Relaxed structures from a DFT study of an adlayer of Cp on Al-terminated θ-CuAl2(001)

They can include metastable forms and reference structures, such as a clean host or a free molecule. Learned potentials proposed many of the starting structures, and made any amorphous part.

A slab (Al80C20Cu30H20), relaxed in rev-vdW-DF2 with the first 60 atoms held:
150
Lattice="13.5152 0 0 0 13.5152 0 0 0 25" pbc="T T F"
Al 2.275 0.068 6
Al 5.474 0.428 6
Al 13.447 2.275 6
Al 3.131 2.635 6
Al 7.681 2.771 6
Al 10.88 3.131 6
Al 5.338 4.978 6
Al 8.537 5.338 6
Al 13.087 5.474 6
Al 2.771 5.834 6
Al 10.744 7.681 6
Al 0.428 8.041 6
Al 4.978 8.177 6
Al 8.177 8.537 6
Al 2.635 10.384 6
Al 5.834 10.744 6
Al 10.384 10.88 6
Al 0.068 11.24 6
Al 8.041 13.087 6
Al 11.24 13.447 6
Cu 0 0 7.218
Cu 9.461 1.352 7.218
Cu 5.406 2.703 7.218
Cu 1.352 4.055 7.218
Cu 10.812 5.406 7.218
Cu 6.758 6.758 7.218
Cu 2.703 8.109 7.218
Cu 12.164 9.461 7.218
Cu 8.109 10.812 7.218
Cu 4.055 12.164 7.218
Al 3.987 0.924 8.435
Al 7.186 1.284 8.435
Al 11.736 1.419 8.435
Al 1.419 1.779 8.435
Al 9.393 3.627 8.435
Al 12.591 3.987 8.435
Al 3.627 4.122 8.435
Al 6.826 4.482 8.435
Al 1.284 6.33 8.435
Al 4.482 6.69 8.435
Al 9.033 6.826 8.435
Al 12.232 7.186 8.435
Al 6.69 9.033 8.435
Al 9.889 9.393 8.435
Al 0.924 9.529 8.435
Al 4.122 9.889 8.435
Al 12.096 11.736 8.435
Al 1.779 12.096 8.435
Al 6.33 12.232 8.435
Al 9.529 12.591 8.435
Cu 0 0 9.653
Cu 9.461 1.352 9.653
Cu 5.406 2.703 9.653
Cu 1.352 4.055 9.653
Cu 10.812 5.406 9.653
Cu 6.758 6.758 9.653
Cu 2.703 8.109 9.653
Cu 12.164 9.461 9.653
Cu 8.109 10.812 9.653
Cu 4.055 12.164 9.653
Al 2.271 0.05 10.825
Al 5.509 0.387 10.8
Al 13.393 2.261 10.789
Al 3.117 2.589 10.785
Al 10.848 3.121 10.803
Al 5.324 4.964 10.796
Al 2.761 5.828 10.793
Al 10.731 7.661 10.797
Al 8.181 8.518 10.786
Al 2.635 10.367 10.806
Al 0.081 11.208 10.796
Al 8.065 13.061 10.805
Al 7.708 2.788 10.902
Al 8.53 5.323 10.928
Al 13.08 5.51 10.907
Al 0.412 8.034 10.936
Al 4.984 8.241 10.862
Al 5.821 10.756 10.945
Al 10.381 10.917 10.879
Al 11.249 13.436 10.932
Cu 9.463 1.293 12.134
Cu 5.423 2.677 12.124
Cu 1.32 4.028 12.094
Cu 6.739 6.748 12.081
Cu 12.133 9.457 12.095
Cu 8.077 10.791 12.133
Cu 4.034 12.162 12.103
Cu 0.005 13.507 12.098
Cu 10.79 5.386 12.154
Cu 2.676 8.111 12.153
Al 7.079 1.057 13.014
Al 12.548 3.735 13.007
Al 4.45 6.556 13.012
Al 9.817 9.192 13.012
Al 1.703 11.937 13.033
Al 3.933 0.922 13.092
Al 1.437 1.761 13.099
Al 3.601 4.038 13.096
Al 6.641 4.52 13.224
Al 12.277 11.638 13.209
Al 9.824 3.413 13.346
Al 1.591 6.176 13.272
Al 11.887 7.267 13.319
Al 6.961 8.895 13.264
Al 3.715 10.004 13.345
Al 11.709 1.211 13.433
Al 8.953 6.665 13.415
Al 0.814 9.387 13.427
Al 6.2 12.056 13.448
Al 9.051 12.686 13.38
C 7.651 4.547 14.987
C 13.009 7.279 15.013
C 4.834 9.986 15.026
C 11.504 12.243 14.977
C 0.692 6.309 15.113
C 6.019 8.997 15.095
C 8.868 3.611 15.153
C 8.276 5.932 15.244
C 9.967 12.219 15.157
C 11.833 0.212 15.251
H 5.735 7.959 15.335
C 0.172 8.643 15.261
C 5.542 11.334 15.283
H 8.634 2.573 15.437
H 0.436 5.27 15.378
H 9.545 11.237 15.423
H 12.869 0.404 15.576
H 7.575 6.701 15.6
H 13.02 9.432 15.643
H 4.889 12.138 15.66
H 6.914 4.315 15.789
H 11.953 11.617 15.781
H 12.315 7.056 15.854
H 4.159 9.764 15.883
C 9.791 4.35 16.04
C 1.656 7 15.999
C 6.974 9.647 16.026
C 9.451 5.667 16.091
C 1.355 8.325 16.081
C 6.697 10.974 16.13
C 9.7 13.326 16.105
C 10.761 0.659 16.158
H 2.533 6.52 16.437
H 10.679 3.913 16.5
H 7.829 9.14 16.479
H 10.012 6.441 16.619
H 1.947 9.072 16.614
H 8.744 13.485 16.609
H 10.793 1.586 16.731
H 7.287 11.694 16.697

A slab (Al80C20Cu30H20), relaxed in rev-vdW-DF2 with the first 60 atoms held:
150
Lattice="13.5152 0 0 0 13.5152 0 0 0 25" pbc="T T F"
Al 2.275 0.068 6
Al 5.474 0.428 6
Al 13.447 2.275 6
Al 3.131 2.635 6
Al 7.681 2.771 6
Al 10.88 3.131 6
Al 5.338 4.978 6
Al 8.537 5.338 6
Al 13.087 5.474 6
Al 2.771 5.834 6
Al 10.744 7.681 6
Al 0.428 8.041 6
Al 4.978 8.177 6
Al 8.177 8.537 6
Al 2.635 10.384 6
Al 5.834 10.744 6
Al 10.384 10.88 6
Al 0.068 11.24 6
Al 8.041 13.087 6
Al 11.24 13.447 6
Cu 0 0 7.218
Cu 9.461 1.352 7.218
Cu 5.406 2.703 7.218
Cu 1.352 4.055 7.218
Cu 10.812 5.406 7.218
Cu 6.758 6.758 7.218
Cu 2.703 8.109 7.218
Cu 12.164 9.461 7.218
Cu 8.109 10.812 7.218
Cu 4.055 12.164 7.218
Al 3.987 0.924 8.435
Al 7.186 1.284 8.435
Al 11.736 1.419 8.435
Al 1.419 1.779 8.435
Al 9.393 3.627 8.435
Al 12.591 3.987 8.435
Al 3.627 4.122 8.435
Al 6.826 4.482 8.435
Al 1.284 6.33 8.435
Al 4.482 6.69 8.435
Al 9.033 6.826 8.435
Al 12.232 7.186 8.435
Al 6.69 9.033 8.435
Al 9.889 9.393 8.435
Al 0.924 9.529 8.435
Al 4.122 9.889 8.435
Al 12.096 11.736 8.435
Al 1.779 12.096 8.435
Al 6.33 12.232 8.435
Al 9.529 12.591 8.435
Cu 0 0 9.653
Cu 9.461 1.352 9.653
Cu 5.406 2.703 9.653
Cu 1.352 4.055 9.653
Cu 10.812 5.406 9.653
Cu 6.758 6.758 9.653
Cu 2.703 8.109 9.653
Cu 12.164 9.461 9.653
Cu 8.109 10.812 9.653
Cu 4.055 12.164 9.653
Al 2.281 0.071 10.826
Al 5.522 0.378 10.799
Al 13.396 2.261 10.812
Al 3.125 2.612 10.796
Al 7.709 2.776 10.846
Al 10.857 3.108 10.83
Al 5.335 4.952 10.822
Al 8.536 5.317 10.812
Al 13.084 5.49 10.837
Al 2.762 5.824 10.822
Al 10.715 7.668 10.783
Al 0.417 8.034 10.831
Al 8.162 8.521 10.781
Al 2.62 10.37 10.777
Al 0.071 11.214 10.779
Al 8.068 13.056 10.807
Al 4.99 8.229 10.889
Al 5.821 10.745 10.944
Al 10.381 10.924 10.92
Al 11.252 13.444 10.961
Cu 5.437 2.673 12.131
Cu 1.319 4.054 12.121
Cu 10.809 5.393 12.121
Cu 6.736 6.709 12.104
Cu 2.684 8.095 12.128
Cu 12.128 9.443 12.137
Cu 8.08 10.752 12.146
Cu 4.032 12.161 12.11
Cu 0.031 13.49 12.104
Cu 9.476 1.327 12.165
Al 7.102 1.064 13.015
Al 12.515 3.78 13.023
Al 4.418 6.512 13.009
Al 9.809 9.059 13.008
Al 1.688 11.84 13.003
Al 3.952 0.924 13.086
Al 1.452 1.769 13.074
Al 3.591 4.025 13.125
Al 6.874 4.426 13.126
Al 12.237 7.144 13.105
Al 9.439 3.594 13.201
Al 1.246 6.305 13.152
Al 12.326 11.625 13.239
Al 7.027 8.826 13.313
Al 3.797 9.959 13.263
Al 9.087 12.669 13.349
Al 11.728 1.26 13.427
Al 8.925 6.474 13.364
Al 0.797 9.225 13.414
Al 6.225 12.047 13.444
C 4.841 9.959 14.991
C 11.528 12.272 14.981
C 6.017 8.961 15.103
C 9.99 12.222 15.139
C 11.826 0.252 15.242
H 5.697 7.934 15.343
C 5.549 11.307 15.263
H 9.579 11.234 15.402
H 12.852 0.462 15.586
C 9.461 4.254 15.64
C 8.985 5.62 15.618
C 0.611 8.579 15.577
H 4.885 12.106 15.632
C 8.343 3.407 15.735
H 10.503 3.951 15.747
C 7.165 4.21 15.732
C 7.569 5.564 15.733
C 1.529 7.469 15.668
H 2.615 7.552 15.667
H 8.377 2.319 15.785
C 0.793 6.285 15.794
H 6.907 6.423 15.81
C 12.803 8.018 15.763
H 11.885 8.6 15.841
H 4.139 9.751 15.833
H 11.978 11.668 15.804
H 6.146 3.849 15.868
H 1.206 5.284 15.914
H 9.595 6.489 15.871
C 12.917 6.633 15.871
H 0.873 9.585 15.918
H 12.099 5.929 16.012
C 10.734 0.683 16.138
C 6.943 9.61 16.067
C 6.676 10.939 16.148
C 9.691 13.329 16.079
H 7.781 9.101 16.55
H 8.728 13.463 16.577
H 10.744 1.614 16.708
H 7.258 11.658 16.727

A slab (Al80C20Cu30H20), relaxed in rev-vdW-DF2 with the first 60 atoms held:
150
Lattice="13.5152 0 0 0 13.5152 0 0 0 25" pbc="T T F"
Al 2.275 0.068 6
Al 5.474 0.428 6
Al 13.447 2.275 6
Al 3.131 2.635 6
Al 7.681 2.771 6
Al 10.88 3.131 6
Al 5.338 4.978 6
Al 8.537 5.338 6
Al 13.087 5.474 6
Al 2.771 5.834 6
Al 10.744 7.681 6
Al 0.428 8.041 6
Al 4.978 8.177 6
Al 8.177 8.537 6
Al 2.635 10.384 6
Al 5.834 10.744 6
Al 10.384 10.88 6
Al 0.068 11.24 6
Al 8.041 13.087 6
Al 11.24 13.447 6
Cu 0 0 7.218
Cu 9.461 1.352 7.218
Cu 5.406 2.703 7.218
Cu 1.352 4.055 7.218
Cu 10.812 5.406 7.218
Cu 6.758 6.758 7.218
Cu 2.703 8.109 7.218
Cu 12.164 9.461 7.218
Cu 8.109 10.812 7.218
Cu 4.055 12.164 7.218
Al 3.987 0.924 8.435
Al 7.186 1.284 8.435
Al 11.736 1.419 8.435
Al 1.419 1.779 8.435
Al 9.393 3.627 8.435
Al 12.591 3.987 8.435
Al 3.627 4.122 8.435
Al 6.826 4.482 8.435
Al 1.284 6.33 8.435
Al 4.482 6.69 8.435
Al 9.033 6.826 8.435
Al 12.232 7.186 8.435
Al 6.69 9.033 8.435
Al 9.889 9.393 8.435
Al 0.924 9.529 8.435
Al 4.122 9.889 8.435
Al 12.096 11.736 8.435
Al 1.779 12.096 8.435
Al 6.33 12.232 8.435
Al 9.529 12.591 8.435
Cu 0 0 9.653
Cu 9.461 1.352 9.653
Cu 5.406 2.703 9.653
Cu 1.352 4.055 9.653
Cu 10.812 5.406 9.653
Cu 6.758 6.758 9.653
Cu 2.703 8.109 9.653
Cu 12.164 9.461 9.653
Cu 8.109 10.812 9.653
Cu 4.055 12.164 9.653
Al 5.482 0.414 10.784
Al 13.422 2.256 10.777
Al 10.878 3.12 10.789
Al 5.335 4.96 10.809
Al 2.786 5.804 10.789
Al 10.765 7.653 10.812
Al 4.95 8.147 10.839
Al 8.2 8.489 10.807
Al 2.591 10.362 10.789
Al 5.805 10.682 10.772
Al 0.051 11.225 10.8
Al 8.041 13.072 10.791
Al 2.29 0.101 10.9
Al 3.133 2.622 10.931
Al 7.707 2.827 10.877
Al 13.094 5.507 10.885
Al 0.409 8.037 10.935
Al 10.387 10.914 10.89
Al 11.256 13.43 10.938
Al 8.536 5.345 10.956
Cu 9.484 1.31 12.137
Cu 1.342 4.03 12.078
Cu 6.735 6.755 12.107
Cu 2.661 8.095 12.147
Cu 12.128 9.458 12.095
Cu 8.095 10.761 12.097
Cu 4.023 12.123 12.087
Cu 0.025 13.502 12.104
Cu 5.402 2.697 12.154
Cu 10.814 5.39 12.158
Al 7.156 1.145 13.019
Al 12.546 3.747 12.999
Al 4.417 6.513 13.042
Al 9.796 9.18 13.006
Al 1.725 11.838 13.007
Al 6.592 9.037 13.087
Al 4.076 9.876 13.144
Al 6.288 12.126 13.085
Al 1.516 6.188 13.222
Al 4.311 0.751 13.259
Al 1.167 1.838 13.259
Al 9.777 3.449 13.324
Al 6.506 4.57 13.322
Al 12.399 11.603 13.28
Al 9.209 12.627 13.265
Al 3.547 3.963 13.42
Al 8.939 6.68 13.421
Al 11.835 7.3 13.363
Al 0.815 9.354 13.42
Al 11.722 1.197 13.454
C 2.231 1.836 14.995
C 7.617 4.592 15.022
C 12.99 7.296 15.036
C 11.541 12.215 15.008
C 3.427 0.864 15.106
C 8.829 3.64 15.141
C 0.643 6.29 15.088
C 9.998 12.138 15.095
C 11.789 0.201 15.282
C 2.911 3.199 15.252
H 0.36 5.253 15.331
C 8.272 5.969 15.255
C 0.207 8.631 15.278
H 9.591 11.139 15.327
H 8.588 2.603 15.425
H 3.171 13.339 15.365
H 2.244 3.981 15.643
H 7.593 6.76 15.611
H 12.794 0.439 15.666
H 13.098 9.446 15.677
H 1.521 1.618 15.826
H 11.966 11.62 15.849
H 6.924 4.368 15.863
H 12.316 7.088 15.898
C 4.391 1.553 15.991
C 9.778 4.361 16.019
C 1.651 6.932 15.96
C 9.632 13.228 16.029
C 10.653 0.604 16.134
C 4.094 2.879 16.071
C 9.456 5.682 16.084
C 1.4 8.268 16.061
H 5.267 1.071 16.429
H 2.523 6.419 16.371
H 10.668 3.908 16.462
H 8.646 13.334 16.486
H 4.689 3.625 16.602
H 10.036 6.445 16.606
H 2.035 8.989 16.579
H 10.619 1.532 16.708

A slab (Al80C20Cu30H20), relaxed in rev-vdW-DF2 with the first 60 atoms held:
150
Lattice="13.5152 0 0 0 13.5152 0 0 0 25" pbc="T T F"
Al 2.275 0.068 6
Al 5.474 0.428 6
Al 13.447 2.275 6
Al 3.131 2.635 6
Al 7.681 2.771 6
Al 10.88 3.131 6
Al 5.338 4.978 6
Al 8.537 5.338 6
Al 13.087 5.474 6
Al 2.771 5.834 6
Al 10.744 7.681 6
Al 0.428 8.041 6
Al 4.978 8.177 6
Al 8.177 8.537 6
Al 2.635 10.384 6
Al 5.834 10.744 6
Al 10.384 10.88 6
Al 0.068 11.24 6
Al 8.041 13.087 6
Al 11.24 13.447 6
Cu 0 0 7.218
Cu 9.461 1.352 7.218
Cu 5.406 2.703 7.218
Cu 1.352 4.055 7.218
Cu 10.812 5.406 7.218
Cu 6.758 6.758 7.218
Cu 2.703 8.109 7.218
Cu 12.164 9.461 7.218
Cu 8.109 10.812 7.218
Cu 4.055 12.164 7.218
Al 3.987 0.924 8.435
Al 7.186 1.284 8.435
Al 11.736 1.419 8.435
Al 1.419 1.779 8.435
Al 9.393 3.627 8.435
Al 12.591 3.987 8.435
Al 3.627 4.122 8.435
Al 6.826 4.482 8.435
Al 1.284 6.33 8.435
Al 4.482 6.69 8.435
Al 9.033 6.826 8.435
Al 12.232 7.186 8.435
Al 6.69 9.033 8.435
Al 9.889 9.393 8.435
Al 0.924 9.529 8.435
Al 4.122 9.889 8.435
Al 12.096 11.736 8.435
Al 1.779 12.096 8.435
Al 6.33 12.232 8.435
Al 9.529 12.591 8.435
Cu 0 0 9.653
Cu 9.461 1.352 9.653
Cu 5.406 2.703 9.653
Cu 1.352 4.055 9.653
Cu 10.812 5.406 9.653
Cu 6.758 6.758 9.653
Cu 2.703 8.109 9.653
Cu 12.164 9.461 9.653
Cu 8.109 10.812 9.653
Cu 4.055 12.164 9.653
Al 2.281 0.071 10.826
Al 5.522 0.378 10.799
Al 13.396 2.26 10.812
Al 3.125 2.612 10.796
Al 7.71 2.776 10.848
Al 10.856 3.108 10.831
Al 5.335 4.951 10.823
Al 8.535 5.315 10.81
Al 13.086 5.49 10.837
Al 2.762 5.824 10.822
Al 10.715 7.668 10.784
Al 0.418 8.034 10.831
Al 8.162 8.521 10.781
Al 2.62 10.37 10.776
Al 0.071 11.214 10.78
Al 8.068 13.056 10.807
Al 4.99 8.229 10.888
Al 5.821 10.745 10.944
Al 10.382 10.924 10.92
Al 11.252 13.444 10.962
Cu 5.438 2.673 12.131
Cu 1.319 4.054 12.121
Cu 10.81 5.392 12.119
Cu 6.736 6.708 12.103
Cu 2.685 8.094 12.127
Cu 12.13 9.443 12.138
Cu 8.081 10.752 12.146
Cu 4.032 12.161 12.11
Cu 0.031 13.489 12.104
Cu 9.476 1.328 12.166
Al 7.102 1.063 13.015
Al 12.516 3.78 13.023
Al 4.419 6.511 13.008
Al 9.811 9.061 13.01
Al 1.689 11.84 13.004
Al 3.953 0.924 13.086
Al 1.453 1.769 13.074
Al 3.592 4.024 13.124
Al 6.878 4.426 13.126
Al 12.244 7.141 13.098
Al 9.446 3.595 13.209
Al 1.253 6.303 13.158
Al 12.328 11.624 13.241
Al 7.03 8.825 13.313
Al 3.8 9.957 13.261
Al 9.089 12.669 13.348
Al 11.728 1.259 13.427
Al 8.927 6.478 13.354
Al 0.799 9.224 13.414
Al 6.226 12.046 13.445
C 4.842 9.956 14.99
C 11.529 12.272 14.982
C 6.019 8.959 15.103
C 9.991 12.22 15.138
C 11.825 0.251 15.244
H 5.7 7.931 15.343
C 5.55 11.305 15.263
H 9.58 11.232 15.401
H 12.851 0.462 15.588
C 9.459 4.226 15.634
C 9.009 5.601 15.62
C 0.628 8.572 15.579
H 4.885 12.103 15.632
C 8.322 3.401 15.73
H 10.494 3.903 15.749
C 7.162 4.228 15.727
C 7.595 5.574 15.733
C 1.55 7.465 15.66
H 2.636 7.551 15.654
H 8.334 2.313 15.778
C 0.818 6.278 15.784
H 6.951 6.448 15.811
C 12.823 8.006 15.771
H 4.14 9.748 15.831
H 11.978 11.668 15.806
H 6.136 3.888 15.866
H 1.236 5.278 15.901
H 9.639 6.46 15.859
C 12.942 6.622 15.872
H 11.903 8.585 15.854
H 0.89 9.578 15.919
H 12.126 5.913 16.013
C 10.732 0.681 16.139
C 6.944 9.608 16.068
C 6.676 10.937 16.149
C 9.69 13.326 16.079
H 7.781 9.1 16.551
H 8.727 13.46 16.576
H 10.741 1.612 16.71
H 7.257 11.657 16.728

A slab (Al80C25Cu30H25), relaxed in rev-vdW-DF2 with the first 60 atoms held:
160
Lattice="13.5152 0 0 0 13.5152 0 0 0 25" pbc="T T F"
Al 2.275 0.068 6
Al 5.474 0.428 6
Al 13.447 2.275 6
Al 3.131 2.635 6
Al 7.681 2.771 6
Al 10.88 3.131 6
Al 5.338 4.978 6
Al 8.537 5.338 6
Al 13.087 5.474 6
Al 2.771 5.834 6
Al 10.744 7.681 6
Al 0.428 8.041 6
Al 4.978 8.177 6
Al 8.177 8.537 6
Al 2.635 10.384 6
Al 5.834 10.744 6
Al 10.384 10.88 6
Al 0.068 11.24 6
Al 8.041 13.087 6
Al 11.24 13.447 6
Cu 0 0 7.218
Cu 9.461 1.352 7.218
Cu 5.406 2.703 7.218
Cu 1.352 4.055 7.218
Cu 10.812 5.406 7.218
Cu 6.758 6.758 7.218
Cu 2.703 8.109 7.218
Cu 12.164 9.461 7.218
Cu 8.109 10.812 7.218
Cu 4.055 12.164 7.218
Al 3.987 0.924 8.435
Al 7.186 1.284 8.435
Al 11.736 1.419 8.435
Al 1.419 1.779 8.435
Al 9.393 3.627 8.435
Al 12.591 3.987 8.435
Al 3.627 4.122 8.435
Al 6.826 4.482 8.435
Al 1.284 6.33 8.435
Al 4.482 6.69 8.435
Al 9.033 6.826 8.435
Al 12.232 7.186 8.435
Al 6.69 9.033 8.435
Al 9.889 9.393 8.435
Al 0.924 9.529 8.435
Al 4.122 9.889 8.435
Al 12.096 11.736 8.435
Al 1.779 12.096 8.435
Al 6.33 12.232 8.435
Al 9.529 12.591 8.435
Cu 0 0 9.653
Cu 9.461 1.352 9.653
Cu 5.406 2.703 9.653
Cu 1.352 4.055 9.653
Cu 10.812 5.406 9.653
Cu 6.758 6.758 9.653
Cu 2.703 8.109 9.653
Cu 12.164 9.461 9.653
Cu 8.109 10.812 9.653
Cu 4.055 12.164 9.653
Al 5.488 0.398 10.779
Al 13.421 2.259 10.782
Al 10.865 3.112 10.792
Al 5.326 4.948 10.793
Al 2.774 5.814 10.785
Al 10.734 7.659 10.802
Al 8.173 8.505 10.784
Al 2.632 10.355 10.795
Al 0.074 11.212 10.787
Al 8.04 13.063 10.793
Al 2.292 0.099 10.879
Al 3.125 2.624 10.933
Al 7.693 2.781 10.904
Al 8.525 5.315 10.922
Al 13.081 5.506 10.89
Al 0.408 8.034 10.937
Al 4.971 8.194 10.886
Al 5.814 10.724 10.912
Al 10.37 10.911 10.889
Al 11.249 13.428 10.931
Cu 9.465 1.283 12.138
Cu 1.327 4.032 12.078
Cu 6.727 6.713 12.078
Cu 12.12 9.452 12.098
Cu 8.05 10.777 12.132
Cu 4.029 12.117 12.079
Cu 0.015 13.509 12.101
Cu 5.387 2.684 12.153
Cu 10.781 5.386 12.154
Cu 2.671 8.099 12.154
Al 7.09 1.047 13.007
Al 12.521 3.761 12.999
Al 4.402 6.459 13.002
Al 9.791 9.178 13.007
Al 1.685 11.883 12.996
Al 4.247 0.752 13.231
Al 1.54 6.178 13.244
Al 6.929 8.866 13.243
Al 12.308 11.626 13.226
Al 1.11 1.86 13.282
Al 9.746 3.431 13.307
Al 6.481 4.551 13.331
Al 11.837 7.277 13.343
Al 11.697 1.206 13.445
Al 3.526 3.934 13.43
Al 8.922 6.642 13.418
Al 0.796 9.355 13.437
Al 3.695 9.987 13.358
Al 6.196 12.011 13.447
Al 9.071 12.656 13.351
C 2.176 1.847 15.011
C 7.606 4.563 15.024
C 12.969 7.278 15.026
C 4.829 9.954 15.031
C 11.509 12.236 14.982
C 3.358 0.857 15.085
C 8.81 3.604 15.131
C 0.643 6.295 15.094
C 5.996 8.944 15.077
C 9.972 12.185 15.136
C 11.809 0.209 15.268
C 2.885 3.194 15.268
H 0.371 5.257 15.344
C 8.273 5.933 15.265
H 5.7 7.905 15.298
C 0.155 8.63 15.276
C 5.566 11.285 15.295
H 3.082 13.333 15.328
H 8.568 2.564 15.401
H 9.56 11.195 15.388
H 12.833 0.414 15.62
H 7.602 6.718 15.641
H 2.24 3.99 15.668
H 13.018 9.429 15.665
H 4.934 12.09 15.7
H 11.957 11.615 15.793
H 1.481 1.632 15.855
H 6.914 4.34 15.868
H 12.291 7.055 15.88
H 4.157 9.736 15.892
C 4.34 1.513 15.977
C 9.772 4.31 16.005
C 1.619 6.959 15.988
C 6.973 9.563 16.004
C 4.067 2.842 16.077
C 9.461 5.633 16.081
C 1.337 8.287 16.088
C 6.724 10.895 16.123
C 9.666 13.285 16.081
C 10.712 0.635 16.156
H 5.211 1.011 16.404
H 10.662 3.849 16.438
H 2.493 6.463 16.417
H 7.822 9.036 16.445
H 4.678 3.571 16.615
H 10.051 6.389 16.604
H 1.94 9.019 16.629
H 8.699 13.427 16.566
H 10.717 1.561 16.734
H 7.334 11.597 16.694

A slab (Al80C25Cu30H25), relaxed in rev-vdW-DF2 with the first 60 atoms held:
160
Lattice="13.5152 0 0 0 13.5152 0 0 0 25" pbc="T T F"
Al 2.275 0.068 6
Al 5.474 0.428 6
Al 13.447 2.275 6
Al 3.131 2.635 6
Al 7.681 2.771 6
Al 10.88 3.131 6
Al 5.338 4.978 6
Al 8.537 5.338 6
Al 13.087 5.474 6
Al 2.771 5.834 6
Al 10.744 7.681 6
Al 0.428 8.041 6
Al 4.978 8.177 6
Al 8.177 8.537 6
Al 2.635 10.384 6
Al 5.834 10.744 6
Al 10.384 10.88 6
Al 0.068 11.24 6
Al 8.041 13.087 6
Al 11.24 13.447 6
Cu 0 0 7.218
Cu 9.461 1.352 7.218
Cu 5.406 2.703 7.218
Cu 1.352 4.055 7.218
Cu 10.812 5.406 7.218
Cu 6.758 6.758 7.218
Cu 2.703 8.109 7.218
Cu 12.164 9.461 7.218
Cu 8.109 10.812 7.218
Cu 4.055 12.164 7.218
Al 3.987 0.924 8.435
Al 7.186 1.284 8.435
Al 11.736 1.419 8.435
Al 1.419 1.779 8.435
Al 9.393 3.627 8.435
Al 12.591 3.987 8.435
Al 3.627 4.122 8.435
Al 6.826 4.482 8.435
Al 1.284 6.33 8.435
Al 4.482 6.69 8.435
Al 9.033 6.826 8.435
Al 12.232 7.186 8.435
Al 6.69 9.033 8.435
Al 9.889 9.393 8.435
Al 0.924 9.529 8.435
Al 4.122 9.889 8.435
Al 12.096 11.736 8.435
Al 1.779 12.096 8.435
Al 6.33 12.232 8.435
Al 9.529 12.591 8.435
Cu 0 0 9.653
Cu 9.461 1.352 9.653
Cu 5.406 2.703 9.653
Cu 1.352 4.055 9.653
Cu 10.812 5.406 9.653
Cu 6.758 6.758 9.653
Cu 2.703 8.109 9.653
Cu 12.164 9.461 9.653
Cu 8.109 10.812 9.653
Cu 4.055 12.164 9.653
Al 5.47 0.406 10.775
Al 13.437 2.251 10.788
Al 10.888 3.103 10.778
Al 5.326 4.959 10.807
Al 2.776 5.809 10.8
Al 10.737 7.657 10.799
Al 4.961 8.19 10.829
Al 8.168 8.511 10.825
Al 2.626 10.353 10.819
Al 5.817 10.723 10.811
Al 0.068 11.214 10.785
Al 8.025 13.062 10.783
Al 2.268 0.094 10.905
Al 3.121 2.621 10.926
Al 7.677 2.811 10.903
Al 13.091 5.513 10.888
Al 0.426 8.04 10.943
Al 10.381 10.904 10.895
Al 11.225 13.428 10.929
Al 8.524 5.338 10.951
Cu 9.412 1.304 12.087
Cu 1.324 4.027 12.082
Cu 10.797 5.392 12.149
Cu 6.725 6.75 12.109
Cu 12.126 9.424 12.078
Cu 8.081 10.791 12.141
Cu 4.016 12.121 12.089
Cu 13.486 13.504 12.15
Cu 5.381 2.681 12.157
Cu 2.684 8.128 12.184
Al 7.073 0.992 13.002
Al 12.503 3.757 12.995
Al 4.409 6.518 13.032
Al 9.778 9.173 13.007
Al 1.697 11.834 12.992
Al 6.552 9.018 13.083
Al 4.238 0.756 13.237
Al 9.641 3.47 13.224
Al 1.506 6.199 13.225
Al 1.035 1.871 13.343
Al 6.434 4.573 13.343
Al 4.02 9.931 13.321
Al 12.386 11.564 13.254
Al 9.183 12.649 13.313
Al 11.62 1.224 13.429
Al 3.52 3.956 13.42
Al 8.921 6.653 13.432
Al 11.803 7.297 13.364
Al 0.795 9.333 13.448
Al 6.165 11.9 13.368
C 2.179 1.871 15.021
C 7.572 4.556 15.019
C 12.949 7.272 15.034
C 10.278 12.65 15.023
C 3.369 0.886 15.098
C 8.754 3.565 15.077
C 0.604 6.266 15.077
C 11.472 11.671 15.095
C 10.979 0.49 15.266
H 8.478 2.525 15.319
C 2.88 3.226 15.259
H 0.314 5.225 15.293
C 8.288 5.901 15.262
C 0.17 8.605 15.297
H 11.204 10.63 15.339
H 3.09 13.369 15.365
C 4.324 10.45 15.614
C 5.438 11.386 15.585
H 10.326 1.282 15.661
H 2.227 4.018 15.654
H 7.639 6.694 15.659
H 13.053 9.409 15.702
H 5.33 12.46 15.739
C 6.615 10.641 15.848
H 3.282 10.745 15.755
H 1.501 1.656 15.877
H 6.9 4.34 15.88
H 12.281 7.055 15.899
C 4.862 9.172 15.909
H 7.622 11.051 15.924
H 9.603 12.437 15.884
C 4.344 1.562 15.988
C 9.74 4.218 15.967
C 1.58 6.885 16.004
H 4.284 8.254 16.011
C 6.267 9.28 15.988
C 12.441 12.338 15.994
C 12.159 0.15 16.086
C 4.062 2.89 16.074
C 9.471 5.548 16.07
C 1.329 8.216 16.125
H 6.961 8.472 16.207
H 5.221 1.081 16.428
H 10.612 3.715 16.39
H 2.426 6.353 16.446
H 13.313 11.844 16.43
H 12.761 0.886 16.623
H 4.668 3.626 16.606
H 10.087 6.275 16.604
H 1.932 8.921 16.702
